Relaxed structures: PtAl with Co on 2 of 12 Pt sites

The cell and atoms relaxed within their starting symmetry. The learned potential PET-MAD chose the sites of any additives.

The crystal (Al12Co2Pt10), relaxed in r2SCAN:
24
Lattice="6.856 -0.0051 0.0055 -3.4325 5.9277 -0.0062 0.0067 -0.005 8.402" pbc="T T T"
Al 2.773 2.277 0.408
Al -1.707 4.214 0.412
Al 2.388 5.308 0.418
Co -0.01 5.92 1.175
Al 0.008 1.946 1.507
Pt 4.414 2.521 2.339
Pt 1.699 3.809 2.347
Pt -2.671 5.549 2.316
Al 5.134 0.258 3.221
Al 2.348 1.353 3.223
Al -0.634 4.332 3.213
Pt -0.012 1.987 4.095
Al 3.428 3.956 4.276
Pt 4.076 1.599 5.188
Pt 1.048 4.569 5.18
Pt -1.744 5.738 5.215
Al 6.206 0.366 6.075
Al 1.702 2.223 6.072
Al -1.053 3.337 6.053
Pt 3.471 3.962 6.9
Al 3.398 -0.004 7.139
Co 1.034 0.577 8.001
Pt 5.197 1.694 8.015
Pt 0.669 3.521 8.028
